Relaxed surfaces of LiAgBi2O4 (Iba2)

Miller indices refer to the conventional cell with roughly a = 5.5 Å, b = 15.6 Å, c = 5.5 Å. A slab's termination, or an adsorbate's site, needn't be the most stable one. Unless it was free, the lattice is the bulk crystal's, which may come from another functional.

A (010) slab (8 Ag, 16 Bi, 8 Li and 32 O atoms), relaxed in r2SCAN+rVV10 with the first 28 atoms held:
64
Lattice="5.5075 0 0 0 10.9441 0 0 0 29.9105" pbc="T T F"
O 3.758 0.09 12.25
O 1.004 5.382 12.25
O 3.758 5.562 12.25
O 1.004 10.854 12.25
O 1.004 2.646 12.25
O 3.758 2.826 12.25
O 1.004 8.118 12.25
O 3.758 8.298 12.25
Bi 2.658 1.497 13.529
Bi 5.412 3.975 13.529
Bi 2.658 6.969 13.529
Bi 5.412 9.447 13.529
O 4.414 1.795 14.955
O 1.66 3.677 14.955
O 4.414 7.267 14.955
O 1.66 9.149 14.955
Ag 1.682 0 16.112
Ag 4.436 0 16.112
Li 0.34 2.736 16.112
Li 3.094 2.736 16.112
Ag 1.682 5.472 16.112
Ag 4.436 5.472 16.112
Li 0.34 8.208 16.112
Li 3.094 8.208 16.112
O 1.66 1.795 17.27
O 4.414 3.677 17.27
O 1.66 7.267 17.27
O 4.414 9.149 17.27
Ag 2.6 2.722 7.845
Ag 5.354 2.75 7.845
O 1.213 1.261 7.86
O 3.967 4.211 7.86
Li 0.016 0.012 8.248
Li 2.77 5.46 8.248
Li 2.412 0.001 8.308
Li 5.166 5.471 8.308
Ag 1.586 7.651 8.849
Ag 4.34 8.766 8.849
O 3.909 6.724 8.981
O 1.155 9.692 8.981
O 1.213 5.567 9.393
O 3.967 10.85 9.393
Bi 5.079 1.206 10.982
Bi 2.325 4.266 10.982
Bi 5.154 6.762 10.952
Bi 2.4 9.654 10.952
Bi 5.408 6.957 18.66
Bi 2.654 9.459 18.66
Bi 0.012 1.469 18.799
Bi 2.765 4.003 18.799
O 3.725 0.11 19.715
O 0.972 5.362 19.715
O 0.994 8.197 19.96
O 3.747 8.219 19.96
O 1.04 0.074 20.112
O 3.794 5.398 20.112
O 1.327 2.691 20.221
O 4.081 2.781 20.221
Bi 2.587 1.091 21.134
Bi 5.341 4.381 21.134
Bi 2.82 7.203 21.595
Bi 0.067 9.213 21.595
O 4.853 7.264 22.24
O 2.099 9.152 22.24

A (121) slab (6 Ag, 12 Bi, 6 Li and 24 O atoms), relaxed in r2SCAN+rVV10 with the first 16 atoms held:
48
Lattice="7.7637 0 0 -0.0251 8.6457 0 0 0 24.5042" pbc="T T F"
O 0.8 1.42 10.699
O 4.556 1.362 10.812
Ag 3.147 5.499 11.183
Bi 6.848 2.487 11.423
Bi 2.784 2.405 11.587
Bi 4.895 7.975 12.008
Li 0.266 5.052 12.071
Bi 0.831 7.893 12.172
O 6.35 6.24 12.285
O 6.636 0.548 12.433
O 2.627 0.491 12.547
O 1.866 5.968 12.826
Ag 5.1 4.628 12.917
O 0.54 3.301 12.98
O 3.819 3.029 13.521
Li 2.22 4.181 13.806
O 4.821 3.043 7.233
O 0.808 3.013 7.385
Bi 3.097 4.057 7.78
Bi 6.828 4.024 7.943
Ag 6.929 7.283 8.112
Bi 0.992 1.073 8.578
Bi 4.721 1.04 8.7
O 2.799 2.266 8.905
O 2.416 7.969 8.903
O 6.565 2.186 9.038
Li 3.936 6.884 9.035
O 4.169 5.032 9.368
Ag 1.245 6.31 9.396
O 5.509 7.659 9.647
O 7.599 4.806 9.856
Li 6.036 5.834 10.396
O 0.775 8.055 14.263
O 4.488 7.874 14.434
Ag 7.121 3.988 14.578
Bi 3.04 0.751 15.042
Bi 6.653 0.89 15.346
Li 4.116 3.586 15.364
O 2.563 4.782 15.623
Bi 1.062 6.497 15.731
O 5.627 4.661 15.891
O 4.724 1.694 16.095
Bi 4.8 6.603 16.283
Ag 1.31 3.287 16.391
O 6.635 7.682 16.417
O 2.525 7.79 16.446
O 7.501 2.069 16.88
Li 5.887 3.036 17.033

A (130) slab (12 Ag, 24 Bi, 12 Li and 48 O atoms), relaxed in r2SCAN+rVV10 with the first 36 atoms held:
96
Lattice="11.015 0 0 -2.7537 11.2718 0 0 0 25.7111" pbc="T T F"
Bi -0.095 10.642 10.525
Bi 5.412 10.642 10.525
O -1.094 8.078 10.98
O 4.414 8.078 10.98
Ag -1.071 5.977 11.368
Ag 1.682 5.977 11.368
Ag 4.436 5.977 11.368
Ag 7.19 5.977 11.368
O 4.414 3.877 11.756
O 9.921 3.877 11.756
Bi -0.095 1.312 12.211
Bi 5.412 1.312 12.211
Bi 2.658 8.838 12.223
Bi 8.166 8.838 12.223
O -1.75 10.682 12.244
O 3.758 10.682 12.244
O 1.004 10.551 12.367
O 6.511 10.551 12.367
O 1.66 2.507 13.045
O 7.168 2.507 13.045
Li 0.34 3.985 13.243
Li 3.094 3.985 13.243
Li 5.847 3.985 13.243
Li 8.601 3.985 13.243
O 1.66 5.463 13.441
O 7.168 5.463 13.441
O -1.75 8.69 14.119
O 3.758 8.69 14.119
O 1.004 8.559 14.242
O 6.511 8.559 14.242
Bi -0.095 6.657 14.275
Bi 5.412 6.657 14.275
Bi -0.095 10.403 14.263
Bi 5.412 10.403 14.263
O 4.414 4.093 14.731
O 9.921 4.093 14.731
O -0.89 10.173 7.075
Ag -0.885 8.113 7.172
Ag 2.246 7.345 7.354
Bi 0.325 5.001 7.807
Bi 5.605 5.34 7.884
O -1.333 6.284 7.929
Ag 1.057 9.86 7.898
O 1.647 3.006 8.244
O 7.046 3.231 8.232
O 4.248 6.952 8.226
Bi 0.081 1.65 8.527
Bi 5.504 1.881 8.542
Ag 8.521 9.856 8.46
O 10.061 3.519 8.769
O 4.432 3.73 8.839
Li 8.489 7.022 9.124
O 1.293 6.163 9.292
O 6.796 6.263 9.321
Li 5.76 7.85 9.536
Li 3.219 7.869 9.553
Li 0.373 7.775 9.772
O 1.751 9.224 9.833
O 7.061 9.331 9.833
O 3.795 1.329 10.209
O 9.32 1.289 10.188
Bi 8.358 3.246 10.192
Bi 2.799 3.248 10.291
O 1.036 1.403 10.402
O 6.508 1.536 10.378
Ag 7.147 2.148 15.075
Ag 1.609 2.205 15.09
Ag 9.895 2.029 15.201
Ag 4.411 1.964 15.272
O 1.722 10.943 15.479
O 7.071 11.22 15.774
Bi 8.266 8.776 16.001
Bi 2.69 8.91 15.969
O 1.024 6.397 16.103
O 6.582 6.46 16.07
Bi 2.968 4.759 16.21
Bi 8.285 4.783 16.216
O 3.926 6.645 16.331
O 9.333 6.723 16.416
O -1.122 10.09 16.519
O 4.328 10.146 16.5
Li 0.434 0.248 16.652
Li 5.809 0.347 16.815
Li 8.288 0.205 16.97
Li 3.016 0.351 17.16
O 1.266 1.848 17.152
O 7.204 1.823 17.151
O 4.464 1.436 17.665
O -0.979 4.397 17.696
O 4.532 4.388 17.745
Bi 5.571 6.24 17.912
Bi -0.023 6.324 17.871
O 7.111 4.798 18.198
O 1.55 4.801 18.444
Bi 5.828 2.746 18.501
Bi 0.445 3.084 18.598
